Relaxed structures from a DFT study of these cases:
- RuO4 adsorbed on dried amorphous SiO2, with strained, exposed Si and 1.4 free OH per nm²
- the reaction RuO4 → RuO4* (with its Ru=O added across a bond of the surface's Si, which opens) on dried amorphous SiO2, with strained, exposed Si and 1.4 free OH per nm²
- the reaction RuO4 → RuO3* + O* (opening one of the surface's Si-O bonds) on dried amorphous SiO2, with strained, exposed Si and 1.4 free OH per nm²
- the reaction O-H* + RuO4 → O-RuO3(OH)* on dried amorphous SiO2, with strained, exposed Si and 1.4 free OH per nm²

They can include metastable forms and reference structures, such as a clean host or a free molecule. Learned potentials proposed many of the starting structures, and made any amorphous part.

A slab (H8O62RuSi29), relaxed in r2SCAN+rVV10 with the first 34 atoms held:
100
Lattice="12.0481 0 0 -0.1842 12.0409 0 0 0 27.5" pbc="T T F"
H 6.495 8.504 6
H 1.397 2.37 6.221
H 5.891 4.253 6.189
H 11.44 11.547 6.236
O 0.269 11.59 6.618
O 0.771 2.226 6.933
O 8.161 3.645 7.092
H 10.634 4.226 7.212
Si 6.606 3.958 7.436
Si 6.571 8.685 7.449
Si 0.771 0.764 7.654
O 7.192 10.182 7.744
H 2.94 4.14 7.884
Si 9.444 3.98 8.027
O 5.941 2.668 8.148
O 7.549 7.546 8.092
O 5.076 8.57 8.086
O 2.237 0.405 8.21
O 6.488 5.182 8.481
O 9.145 0.083 8.704
O 11.695 0.874 8.784
O 9.067 5.368 8.81
O 3.884 10.753 8.875
O 9.703 2.679 8.951
Si 7.654 6.183 8.968
Si 7.948 10.878 9
Si 3.326 0.06 9.346
Si 10.2 1.178 9.301
Si 4.285 9.267 9.312
O 8.806 9.659 9.647
O 2.968 8.441 9.835
O 6.863 11.426 10.101
O 5.329 9.28 10.562
O 2.308 11.819 10.685
Si 2.974 4.281 9.366
O 3.052 5.874 9.543
Si 5.346 2.503 9.629
O 4.489 1.139 9.657
O 4.337 3.69 10.013
O 1.745 3.616 10.219
O 7.387 6.417 10.548
O 6.652 2.648 10.567
Si 2.868 7.043 10.614
O 10.415 1.043 10.881
Si 9.173 9.524 11.245
O 1.422 6.809 11.313
O 10.654 10.072 11.558
O 9.202 3.209 11.674
O 4.113 7.122 11.665
Si 7.118 11.622 11.683
Si 7.72 2.551 11.751
Si 1.367 3.283 11.778
O 9.031 8.004 11.775
O 8.064 0.981 11.933
O 11.819 3.067 11.912
Si 10.463 2.201 12.01
Si 7.743 7.039 11.995
Si 5.054 8.428 11.956
O 8.083 10.398 12.081
Si 2.049 0.277 12.169
O 2.124 1.914 12.249
O 6.474 7.914 12.517
O 0.338 11.876 12.475
O 1.767 4.599 12.685
O 5.85 11.809 12.68
Si 1.209 6.14 12.778
Si 11.384 10.662 12.891
O 4.307 9.372 13.023
O 7.037 3.127 13.076
O 8.062 5.932 13.129
O 11.735 6.109 13.349
O 2.849 11.63 13.266
O 10.305 1.463 13.424
O 0.312 9.471 13.422
O 1.967 7.226 13.752
O 10.222 11.11 13.942
Si 3.623 10.426 14.039
Si 6.293 0.047 14.299
Si 9.457 0.401 14.39
Si 1.223 8.552 14.391
O 7.724 11.725 14.481
Si 7.334 2.786 14.622
Si 8.209 5.761 14.747
O 6.171 1.605 14.873
Si 11.381 6.362 14.936
O 2.475 9.54 14.873
O 4.871 11.151 14.892
O 8.684 1.971 15.053
O 9.777 6.126 15.102
O 7.628 4.284 15.234
O 0.066 7.81 15.342
H 7.416 7.722 15.467
O 7.257 6.781 15.566
O 0.008 5.229 15.888
O 10.118 0.404 16.003
H 0.876 5.43 16.241
O 10.139 3.318 16.738
Ru 9.559 1.785 17.053
O 7.956 1.845 17.548
O 10.411 1.26 18.402

A slab (H8O62RuSi29), relaxed in r2SCAN+rVV10 with the first 34 atoms held:
100
Lattice="12.0481 0 0 -0.1842 12.0409 0 0 0 27.5" pbc="T T F"
H 6.495 8.504 6
H 1.397 2.37 6.221
H 5.891 4.253 6.189
H 11.44 11.547 6.236
O 0.269 11.59 6.618
O 0.771 2.226 6.933
O 8.161 3.645 7.092
H 10.634 4.226 7.212
Si 6.606 3.958 7.436
Si 6.571 8.685 7.449
Si 0.771 0.764 7.654
O 7.192 10.182 7.744
H 2.94 4.14 7.884
Si 9.444 3.98 8.027
O 5.941 2.668 8.148
O 7.549 7.546 8.092
O 5.076 8.57 8.086
O 2.237 0.405 8.21
O 6.488 5.182 8.481
O 9.145 0.083 8.704
O 11.695 0.874 8.784
O 9.067 5.368 8.81
O 3.884 10.753 8.875
O 9.703 2.679 8.951
Si 7.654 6.183 8.968
Si 7.948 10.878 9
Si 3.326 0.06 9.346
Si 10.2 1.178 9.301
Si 4.285 9.267 9.312
O 8.806 9.659 9.647
O 2.968 8.441 9.835
O 6.863 11.426 10.101
O 5.329 9.28 10.562
O 2.308 11.819 10.685
Si 2.973 4.283 9.365
O 3.055 5.876 9.542
Si 5.345 2.504 9.629
O 4.489 1.139 9.657
O 4.335 3.69 10.013
O 1.743 3.619 10.219
O 7.387 6.418 10.547
O 6.649 2.651 10.572
Si 2.867 7.043 10.617
O 10.418 1.044 10.881
Si 9.174 9.525 11.245
O 1.423 6.802 11.315
O 10.656 10.074 11.555
Si 7.723 2.553 11.749
O 9.205 3.211 11.668
O 4.113 7.124 11.666
Si 7.119 11.624 11.681
Si 1.372 3.288 11.779
O 9.03 8.006 11.775
O 8.069 0.982 11.928
O 11.823 3.066 11.921
Si 10.466 2.204 12.007
Si 7.741 7.042 11.994
Si 5.052 8.43 11.957
O 8.086 10.402 12.082
Si 2.052 0.281 12.168
O 2.129 1.918 12.246
O 6.474 7.919 12.516
O 0.336 11.887 12.471
O 1.772 4.599 12.687
O 5.851 11.819 12.677
Si 1.216 6.141 12.788
Si 11.394 10.663 12.883
O 4.31 9.379 13.022
O 7.051 3.125 13.081
O 8.058 5.933 13.127
O 2.849 11.635 13.265
O 10.295 1.473 13.428
O 11.742 6.104 13.358
O 0.326 9.483 13.416
O 1.971 7.241 13.744
O 10.227 11.113 13.934
Si 3.621 10.43 14.04
Si 6.29 0.054 14.296
Si 9.458 0.391 14.381
Si 1.226 8.555 14.393
O 7.724 11.732 14.474
Si 7.337 2.793 14.63
Si 8.205 5.773 14.746
O 6.178 1.61 14.879
Si 11.384 6.377 14.943
O 2.477 9.549 14.876
O 4.871 11.158 14.89
O 8.691 1.973 15.072
O 9.77 6.139 15.102
O 7.638 4.289 15.238
O 0.054 7.827 15.328
H 7.394 7.727 15.466
O 7.243 6.785 15.561
O 0.087 5.318 15.915
O 10.099 0.382 16.004
H 11.675 4.495 16.097
O 10.183 3.276 16.794
Ru 9.522 1.753 17.056
O 7.918 1.874 17.532
O 10.318 1.161 18.411

A slab (H8O62RuSi29), relaxed in r2SCAN+rVV10 with the first 34 atoms held:
100
Lattice="12.0481 0 0 -0.1842 12.0409 0 0 0 27.5" pbc="T T F"
H 6.495 8.504 6
H 1.397 2.37 6.221
H 5.891 4.253 6.189
H 11.44 11.547 6.236
O 0.269 11.59 6.618
O 0.771 2.226 6.933
O 8.161 3.645 7.092
H 10.634 4.226 7.212
Si 6.606 3.958 7.436
Si 6.571 8.685 7.449
Si 0.771 0.764 7.654
O 7.192 10.182 7.744
H 2.94 4.14 7.884
Si 9.444 3.98 8.027
O 5.941 2.668 8.148
O 7.549 7.546 8.092
O 5.076 8.57 8.086
O 2.237 0.405 8.21
O 6.488 5.182 8.481
O 9.145 0.083 8.704
O 11.695 0.874 8.784
O 9.067 5.368 8.81
O 3.884 10.753 8.875
O 9.703 2.679 8.951
Si 7.654 6.183 8.968
Si 7.948 10.878 9
Si 3.326 0.06 9.346
Si 10.2 1.178 9.301
Si 4.285 9.267 9.312
O 8.806 9.659 9.647
O 2.968 8.441 9.835
O 6.863 11.426 10.101
O 5.329 9.28 10.562
O 2.308 11.819 10.685
Si 2.98 4.293 9.356
O 3.068 5.886 9.526
Si 5.342 2.506 9.636
O 4.484 1.142 9.652
O 4.336 3.698 10.005
O 1.748 3.639 10.208
O 7.388 6.406 10.549
O 6.595 2.647 10.646
Si 2.861 7.042 10.606
O 10.47 1.078 10.869
O 1.403 6.801 11.276
Si 9.109 9.529 11.277
O 9.175 3.245 11.541
O 4.093 7.126 11.671
O 10.524 10.168 11.729
Si 7.07 11.625 11.682
Si 7.74 2.518 11.756
Si 1.374 3.321 11.767
O 9.013 7.997 11.782
O 8.119 0.938 11.851
Si 10.461 2.297 11.924
O 11.815 3.16 11.882
Si 7.74 7.005 12.008
Si 5.052 8.42 11.956
O 7.951 10.337 12.085
Si 2.033 0.291 12.164
O 2.096 1.932 12.232
O 6.455 7.864 12.53
O 0.319 11.903 12.503
O 5.794 11.93 12.645
O 1.792 4.631 12.676
Si 1.206 6.168 12.76
O 4.321 9.388 13.015
Si 11.336 10.755 13.015
O 8.083 5.888 13.13
O 7.228 2.968 13.192
O 10.214 1.586 13.333
O 2.834 11.638 13.253
O 11.751 6.114 13.363
O 0.213 9.541 13.564
O 1.955 7.306 13.683
Si 3.615 10.436 14.026
O 5.046 5.164 14.062
O 10.257 11.324 14.148
Si 9.335 0.521 14.232
Si 6.263 0.085 14.279
O 7.695 11.714 14.318
Si 1.204 8.577 14.42
Si 8.272 5.686 14.747
Si 7.543 2.648 14.754
O 2.467 9.565 14.864
O 4.86 11.172 14.866
O 6.256 1.582 14.988
Si 11.401 6.339 14.962
O 9.784 6.203 15.098
O 8.82 1.742 15.246
O 7.856 4.175 15.271
O 0.117 7.766 15.38
Ru 4.393 5.636 15.539
H 7.274 7.568 15.463
O 2.786 5.111 15.604
O 7.211 6.615 15.559
O 4.412 7.31 15.702
O 11.967 5.152 15.896
H 0.869 5.104 16.041
O 5.217 4.897 16.801

A slab (H8O62RuSi29), relaxed in r2SCAN+rVV10 with the first 34 atoms held:
100
Lattice="12.0481 0 0 -0.1842 12.0409 0 0 0 27.5" pbc="T T F"
H 6.495 8.504 6
H 1.397 2.37 6.221
H 5.891 4.253 6.189
H 11.44 11.547 6.236
O 0.269 11.59 6.618
O 0.771 2.226 6.933
O 8.161 3.645 7.092
H 10.634 4.226 7.212
Si 6.606 3.958 7.436
Si 6.571 8.685 7.449
Si 0.771 0.764 7.654
O 7.192 10.182 7.744
H 2.94 4.14 7.884
Si 9.444 3.98 8.027
O 5.941 2.668 8.148
O 7.549 7.546 8.092
O 5.076 8.57 8.086
O 2.237 0.405 8.21
O 6.488 5.182 8.481
O 9.145 0.083 8.704
O 11.695 0.874 8.784
O 9.067 5.368 8.81
O 3.884 10.753 8.875
O 9.703 2.679 8.951
Si 7.654 6.183 8.968
Si 7.948 10.878 9
Si 3.326 0.06 9.346
Si 10.2 1.178 9.301
Si 4.285 9.267 9.312
O 8.806 9.659 9.647
O 2.968 8.441 9.835
O 6.863 11.426 10.101
O 5.329 9.28 10.562
O 2.308 11.819 10.685
Si 2.978 4.296 9.354
O 3.067 5.888 9.525
Si 5.338 2.506 9.633
O 4.483 1.143 9.651
O 4.333 3.699 10.005
O 1.744 3.643 10.204
O 6.589 2.644 10.646
O 7.39 6.397 10.555
Si 2.861 7.043 10.606
O 10.465 1.084 10.872
O 1.404 6.802 11.279
Si 9.11 9.521 11.277
O 9.165 3.253 11.53
O 4.093 7.124 11.671
O 10.528 10.159 11.717
Si 7.075 11.622 11.681
Si 7.735 2.517 11.751
Si 1.371 3.327 11.763
O 9.014 7.986 11.768
O 8.118 0.939 11.853
Si 10.454 2.312 11.918
O 11.81 3.17 11.877
Si 7.738 7.007 12.015
Si 5.049 8.422 11.955
O 7.956 10.335 12.084
Si 2.029 0.297 12.158
O 2.092 1.937 12.228
O 6.45 7.863 12.526
O 0.311 11.917 12.478
O 5.795 11.921 12.641
O 1.787 4.631 12.677
Si 1.205 6.168 12.764
O 4.311 9.388 13.013
Si 11.337 10.764 12.993
O 8.061 5.888 13.149
O 7.219 2.97 13.187
O 10.199 1.636 13.344
O 2.817 11.636 13.254
O 11.74 6.111 13.351
O 0.222 9.567 13.561
O 1.936 7.309 13.692
Si 3.603 10.436 14.023
O 10.27 11.37 14.108
Si 9.335 0.544 14.235
Si 6.254 0.075 14.275
O 7.697 11.725 14.311
Si 1.191 8.584 14.418
Si 7.517 2.643 14.749
O 9.087 8.894 14.74
Si 8.278 5.674 14.759
O 2.466 9.558 14.869
O 4.843 11.179 14.859
O 6.242 1.573 14.981
Si 11.419 6.34 14.953
O 9.819 6.064 15.122
O 8.807 1.759 15.253
O 7.791 4.174 15.278
O 0.074 7.789 15.363
O 7.4 6.748 15.608
H 6.451 6.626 15.677
O 0.157 5.266 15.878
H 11.793 4.41 16.013
Ru 8.598 9.329 16.293
O 6.924 9.484 16.391
O 9.286 10.826 16.66
O 9.17 8.217 17.414

A slab (H8O62RuSi29), relaxed in r2SCAN+rVV10 with the first 34 atoms held:
100
Lattice="12.0481 0 0 -0.1842 12.0409 0 0 0 27.5" pbc="T T F"
H 6.495 8.504 6
H 1.397 2.37 6.221
H 5.891 4.253 6.189
H 11.44 11.547 6.236
O 0.269 11.59 6.618
O 0.771 2.226 6.933
O 8.161 3.645 7.092
H 10.634 4.226 7.212
Si 6.606 3.958 7.436
Si 6.571 8.685 7.449
Si 0.771 0.764 7.654
O 7.192 10.182 7.744
H 2.94 4.14 7.884
Si 9.444 3.98 8.027
O 5.941 2.668 8.148
O 7.549 7.546 8.092
O 5.076 8.57 8.086
O 2.237 0.405 8.21
O 6.488 5.182 8.481
O 9.145 0.083 8.704
O 11.695 0.874 8.784
O 9.067 5.368 8.81
O 3.884 10.753 8.875
O 9.703 2.679 8.951
Si 7.654 6.183 8.968
Si 7.948 10.878 9
Si 3.326 0.06 9.346
Si 10.2 1.178 9.301
Si 4.285 9.267 9.312
O 8.806 9.659 9.647
O 2.968 8.441 9.835
O 6.863 11.426 10.101
O 5.329 9.28 10.562
O 2.308 11.819 10.685
Si 3.011 4.279 9.365
O 3.084 5.873 9.535
Si 5.365 2.486 9.632
O 4.486 1.138 9.656
O 4.376 3.691 10.021
O 1.785 3.61 10.218
O 6.692 2.553 10.549
O 7.374 6.416 10.544
Si 2.871 7.037 10.607
O 10.401 1.047 10.882
Si 9.153 9.506 11.244
O 1.42 6.784 11.288
O 10.631 10.066 11.552
O 9.191 3.183 11.724
O 4.109 7.118 11.664
Si 7.101 11.602 11.692
Si 7.712 2.517 11.78
Si 1.378 3.29 11.768
O 9.022 7.986 11.772
O 11.824 3.094 11.857
O 8.084 0.942 12.02
Si 10.488 2.207 12.01
Si 7.727 7.028 11.996
Si 5.045 8.426 11.956
O 8.053 10.365 12.079
Si 2.035 0.274 12.163
O 2.104 1.911 12.26
O 0.318 11.871 12.434
O 6.463 7.911 12.519
O 1.765 4.599 12.687
O 5.822 11.797 12.673
Si 1.198 6.139 12.766
Si 11.353 10.679 12.874
O 6.952 3.114 13.049
O 4.282 9.367 13.016
O 8.042 5.912 13.118
O 11.721 6.1 13.328
O 2.817 11.621 13.268
O 10.438 1.454 13.428
O 0.263 9.503 13.454
O 1.936 7.256 13.716
O 10.144 11.142 13.889
Si 3.593 10.413 14.037
Si 6.261 0.029 14.302
Si 9.347 0.475 14.29
Si 1.186 8.552 14.389
O 7.684 11.673 14.486
Si 7.329 2.745 14.587
Si 8.19 5.723 14.736
O 6.149 1.581 14.874
O 8.683 1.933 14.875
Si 11.364 6.353 14.919
O 2.442 9.538 14.874
O 4.835 11.136 14.891
O 9.758 6.103 15.083
O 7.634 4.239 15.207
O 0.024 7.806 15.323
O 0.529 12.017 15.37
H 7.391 7.675 15.474
O 7.234 6.734 15.562
H 11.806 4.405 15.928
O 0.095 5.302 15.877
O 10.123 0.309 15.989
O 11.933 2.416 16.309
Ru 11.737 0.755 16.442
O 12.026 0.242 18.006

A slab (H8O62RuSi29), relaxed in r2SCAN+rVV10 with the first 34 atoms held:
100
Lattice="12.0481 0 0 -0.1842 12.0409 0 0 0 27.5" pbc="T T F"
H 6.495 8.504 6
H 1.397 2.37 6.221
H 5.891 4.253 6.189
H 11.44 11.547 6.236
O 0.269 11.59 6.618
O 0.771 2.226 6.933
O 8.161 3.645 7.092
H 10.634 4.226 7.212
Si 6.606 3.958 7.436
Si 6.571 8.685 7.449
Si 0.771 0.764 7.654
O 7.192 10.182 7.744
H 2.94 4.14 7.884
Si 9.444 3.98 8.027
O 5.941 2.668 8.148
O 7.549 7.546 8.092
O 5.076 8.57 8.086
O 2.237 0.405 8.21
O 6.488 5.182 8.481
O 9.145 0.083 8.704
O 11.695 0.874 8.784
O 9.067 5.368 8.81
O 3.884 10.753 8.875
O 9.703 2.679 8.951
Si 7.654 6.183 8.968
Si 7.948 10.878 9
Si 3.326 0.06 9.346
Si 10.2 1.178 9.301
Si 4.285 9.267 9.312
O 8.806 9.659 9.647
O 2.968 8.441 9.835
O 6.863 11.426 10.101
O 5.329 9.28 10.562
O 2.308 11.819 10.685
Si 2.978 4.272 9.367
O 3.052 5.867 9.54
Si 5.354 2.499 9.63
O 4.49 1.138 9.659
O 4.344 3.687 10.017
O 1.749 3.595 10.216
O 6.677 2.633 10.546
O 7.391 6.421 10.545
Si 2.872 7.037 10.61
O 10.402 1.034 10.877
O 1.43 6.794 11.313
Si 9.154 9.533 11.253
O 10.617 10.113 11.606
O 9.201 3.187 11.739
O 4.121 7.115 11.655
Si 7.099 11.627 11.687
Si 7.701 2.556 11.772
Si 1.371 3.262 11.775
O 9.033 8.011 11.776
O 11.822 3.037 11.922
O 8.049 0.982 11.963
Si 10.465 2.17 12.023
Si 7.746 7.04 11.993
Si 5.058 8.421 11.951
O 8.063 10.4 12.09
Si 2.059 0.263 12.175
O 2.126 1.897 12.255
O 6.479 7.916 12.512
O 0.352 11.848 12.497
O 1.773 4.575 12.677
O 5.82 11.813 12.67
Si 1.222 6.115 12.776
Si 11.411 10.636 12.92
O 4.311 9.362 13.019
O 6.959 3.154 13.051
O 8.068 5.932 13.119
O 11.744 6.083 13.338
O 2.852 11.612 13.27
O 10.369 1.344 13.403
O 0.324 9.415 13.399
O 1.985 7.197 13.745
Si 3.628 10.408 14.04
O 10.299 11.07 14.091
Si 6.265 0.059 14.291
Si 9.342 0.548 14.435
Si 1.244 8.51 14.39
O 7.698 11.717 14.463
Si 7.325 2.796 14.593
Si 8.198 5.761 14.739
O 6.159 1.609 14.863
O 8.686 2.018 14.926
Si 11.383 6.327 14.925
O 2.486 9.51 14.866
O 4.864 11.143 14.893
O 9.774 6.112 15.091
O 7.597 4.299 15.211
O 0.072 7.771 15.331
H 7.516 7.74 15.508
O 7.275 6.813 15.553
O 0.08 5.252 15.885
O 9.637 9.286 15.854
H 11.706 4.398 15.995
O 0.062 10.538 15.996
O 9.935 0.238 16.054
Ru 10.474 10.654 16.332
O 10.355 10.683 18.005

A slab (H8O58Si29), relaxed in r2SCAN+rVV10 with the first 34 atoms held:
95
Lattice="12.0481 0 0 -0.1842 12.0409 0 0 0 27.5" pbc="T T F"
H 6.495 8.504 6
H 1.397 2.37 6.221
H 5.891 4.253 6.189
H 11.44 11.547 6.235
O 0.269 11.591 6.618
O 0.771 2.226 6.933
O 8.161 3.645 7.092
H 10.633 4.226 7.212
Si 6.606 3.958 7.436
Si 6.571 8.685 7.449
Si 0.771 0.764 7.654
O 7.192 10.182 7.743
H 2.94 4.14 7.884
Si 9.444 3.98 8.027
O 5.941 2.668 8.148
O 7.549 7.546 8.092
O 5.076 8.57 8.086
O 2.237 0.405 8.21
O 6.488 5.182 8.481
O 9.145 0.083 8.704
O 11.695 0.874 8.784
O 9.067 5.368 8.81
O 3.884 10.753 8.875
O 9.703 2.679 8.951
Si 7.654 6.183 8.968
Si 7.948 10.878 9
Si 3.326 0.06 9.347
Si 10.2 1.178 9.301
Si 4.285 9.267 9.312
O 8.806 9.659 9.647
O 2.968 8.441 9.835
O 6.863 11.426 10.101
O 5.329 9.28 10.562
O 2.308 11.819 10.685
Si 3.046 4.286 9.358
O 3.124 5.88 9.517
O 4.478 1.138 9.643
Si 5.369 2.468 9.631
O 4.41 3.695 10.024
O 1.818 3.621 10.201
O 7.371 6.401 10.547
O 6.674 2.434 10.587
Si 2.866 7.032 10.592
O 10.403 1.058 10.874
O 1.399 6.764 11.233
Si 9.113 9.495 11.262
O 9.155 3.205 11.585
O 10.55 10.11 11.642
Si 1.381 3.315 11.742
O 4.086 7.116 11.668
Si 7.053 11.579 11.702
Si 7.726 2.483 11.785
O 11.815 3.171 11.765
O 9.001 7.97 11.776
Si 10.485 2.29 11.925
Si 7.71 7.004 12.011
Si 5.029 8.421 11.954
O 8.137 0.887 12.113
O 7.965 10.314 12.078
Si 1.996 0.28 12.154
O 2.065 1.919 12.238
O 0.277 11.892 12.445
O 6.433 7.874 12.521
O 5.745 11.871 12.613
O 1.763 4.619 12.668
Si 1.17 6.155 12.726
Si 11.283 10.751 12.949
O 4.263 9.372 13.002
O 7.038 3.059 13.091
O 8.017 5.878 13.131
O 11.698 6.092 13.295
O 2.767 11.614 13.257
O 10.337 1.608 13.351
O 1.883 7.312 13.643
O 0.152 9.57 13.578
Si 9.199 0.542 14.015
Si 3.546 10.408 14.02
O 10.101 11.312 13.957
Si 6.19 0.041 14.267
Si 1.13 8.565 14.399
O 7.599 11.667 14.366
Si 7.362 2.686 14.647
Si 8.211 5.685 14.748
O 6.122 1.581 14.885
Si 11.371 6.297 14.903
O 2.41 9.528 14.86
O 4.782 11.146 14.857
O 8.682 1.809 14.987
O 9.773 6.033 15.081
O 7.658 4.191 15.233
O 0.028 7.738 15.33
O 7.381 6.792 15.585
H 6.433 6.685 15.672
O 0.117 5.206 15.802
H 11.777 4.333 15.885

A slab (H8O62RuSi29), relaxed in r2SCAN+rVV10 with the first 34 atoms held:
100
Lattice="12.0481 0 0 -0.1842 12.0409 0 0 0 27.5" pbc="T T F"
H 6.495 8.504 6
H 1.397 2.37 6.221
H 5.891 4.253 6.189
H 11.44 11.547 6.236
O 0.269 11.59 6.618
O 0.771 2.226 6.933
O 8.161 3.645 7.092
H 10.634 4.226 7.212
Si 6.606 3.958 7.436
Si 6.571 8.685 7.449
Si 0.771 0.764 7.654
O 7.192 10.182 7.744
H 2.94 4.14 7.884
Si 9.444 3.98 8.027
O 5.941 2.668 8.148
O 7.549 7.546 8.092
O 5.076 8.57 8.086
O 2.237 0.405 8.21
O 6.488 5.182 8.481
O 9.145 0.083 8.704
O 11.695 0.874 8.784
O 9.067 5.368 8.81
O 3.884 10.753 8.875
O 9.703 2.679 8.951
Si 7.654 6.183 8.968
Si 7.948 10.878 9.001
Si 3.326 0.06 9.347
Si 10.2 1.178 9.301
Si 4.285 9.267 9.312
O 8.806 9.659 9.647
O 2.968 8.441 9.835
O 6.863 11.426 10.101
O 5.329 9.28 10.562
O 2.308 11.819 10.685
Si 3.089 4.31 9.33
O 3.146 5.901 9.5
Si 5.372 2.485 9.629
O 4.472 1.152 9.664
O 4.437 3.728 10.016
O 1.874 3.605 10.128
O 6.695 2.541 10.539
O 7.342 6.374 10.551
Si 2.861 7.033 10.586
O 10.433 1.143 10.894
O 1.384 6.756 11.2
Si 9.086 9.448 11.256
O 11.796 3.371 11.467
Si 1.36 3.348 11.639
O 10.535 10.042 11.601
O 9.129 3.24 11.705
O 4.058 7.124 11.684
O 8.967 7.919 11.749
Si 7.105 11.572 11.717
Si 7.715 2.44 11.756
O 8.136 0.886 11.924
Si 10.55 2.442 11.855
Si 7.667 6.974 12.022
Si 4.993 8.437 11.964
Si 1.945 0.293 12.109
O 7.993 10.296 12.115
O 1.942 1.929 12.196
O 0.245 11.842 12.282
O 6.4 7.872 12.518
O 1.77 4.601 12.613
Si 1.149 6.12 12.679
Si 11.33 10.689 12.841
O 5.904 11.735 12.815
O 4.182 9.412 12.97
O 6.93 2.875 13.077
O 7.943 5.836 13.154
O 11.672 6.034 13.231
O 2.631 11.599 13.249
O 10.845 1.974 13.37
O 0.148 9.49 13.478
O 1.849 7.246 13.635
O 10.302 11.435 13.892
Si 3.381 10.373 14.008
Si 10.226 0.914 14.42
Si 1.064 8.487 14.366
O 8.553 8.709 14.499
Si 5.847 11.889 14.464
Si 7.439 2.444 14.552
O 8.73 1.463 14.682
Si 8.247 5.484 14.728
Si 11.367 6.208 14.846
O 2.298 9.467 14.856
O 4.465 11.184 14.931
O 6.236 1.393 14.999
O 9.789 5.883 15.046
O 7.868 3.915 15.139
O 7.119 11.068 15.12
O -0.056 7.682 15.277
O 5.838 8.659 15.264
Ru 7.404 9.29 15.587
O 0.186 5.155 15.719
H 6.426 6.382 15.713
O 7.386 6.426 15.737
H 11.94 4.244 15.779
O 10.975 0.97 15.883
O 7.672 9.251 17.243

A slab (H8O58Si29), relaxed in r2SCAN+rVV10 with the first 34 atoms held:
95
Lattice="12.0481 0 0 -0.1842 12.0409 0 0 0 27.5" pbc="T T F"
H 6.495 8.504 6
H 1.397 2.37 6.221
H 5.891 4.253 6.189
H 11.44 11.547 6.235
O 0.269 11.591 6.618
O 0.771 2.226 6.933
O 8.161 3.645 7.092
H 10.633 4.226 7.212
Si 6.606 3.958 7.436
Si 6.571 8.685 7.449
Si 0.771 0.764 7.654
O 7.192 10.182 7.743
H 2.94 4.14 7.884
Si 9.444 3.98 8.027
O 5.941 2.668 8.148
O 7.549 7.546 8.092
O 5.076 8.57 8.086
O 2.237 0.405 8.21
O 6.488 5.182 8.481
O 9.145 0.083 8.704
O 11.695 0.874 8.784
O 9.067 5.368 8.81
O 3.884 10.753 8.875
O 9.703 2.679 8.951
Si 7.654 6.183 8.968
Si 7.948 10.878 9
Si 3.326 0.06 9.347
Si 10.2 1.178 9.301
Si 4.285 9.267 9.312
O 8.806 9.659 9.647
O 2.968 8.441 9.835
O 6.863 11.426 10.101
O 5.329 9.28 10.562
O 2.308 11.819 10.685
Si 2.98 4.294 9.355
O 3.068 5.887 9.523
Si 5.341 2.505 9.634
O 4.483 1.143 9.651
O 4.337 3.699 10.005
O 1.748 3.639 10.205
O 6.596 2.64 10.643
O 7.393 6.403 10.552
Si 2.86 7.041 10.605
O 10.465 1.078 10.869
O 1.405 6.797 11.278
Si 9.109 9.525 11.278
O 9.172 3.246 11.541
O 4.093 7.123 11.668
O 10.524 10.164 11.729
Si 7.07 11.623 11.682
Si 7.737 2.516 11.754
Si 1.374 3.323 11.765
O 9.012 7.994 11.785
O 8.119 0.937 11.86
Si 10.461 2.3 11.921
O 11.815 3.162 11.879
Si 7.739 7.006 12.015
Si 5.049 8.42 11.954
O 7.952 10.336 12.084
Si 2.029 0.292 12.162
O 2.094 1.932 12.23
O 6.447 7.857 12.525
O 0.312 11.912 12.495
O 5.792 11.926 12.642
O 1.792 4.627 12.677
Si 1.211 6.165 12.765
O 4.316 9.385 13.014
Si 11.335 10.759 13.011
O 8.064 5.882 13.14
O 7.214 2.974 13.185
O 10.22 1.6 13.337
O 2.823 11.634 13.254
O 11.748 6.108 13.355
O 0.223 9.557 13.564
O 1.947 7.307 13.687
Si 3.61 10.436 14.024
O 10.255 11.335 14.139
Si 9.33 0.527 14.222
Si 6.26 0.08 14.277
O 7.694 11.722 14.314
Si 1.2 8.578 14.419
Si 7.527 2.652 14.748
Si 8.273 5.698 14.759
O 2.473 9.557 14.869
O 4.853 11.173 14.863
O 6.25 1.579 14.983
Si 11.419 6.342 14.955
O 9.815 6.103 15.114
O 8.817 1.757 15.236
O 7.815 4.181 15.272
O 0.093 7.779 15.367
H 6.436 6.744 15.503
O 7.391 6.776 15.58
O 0.136 5.254 15.884
H 11.76 4.404 16.013
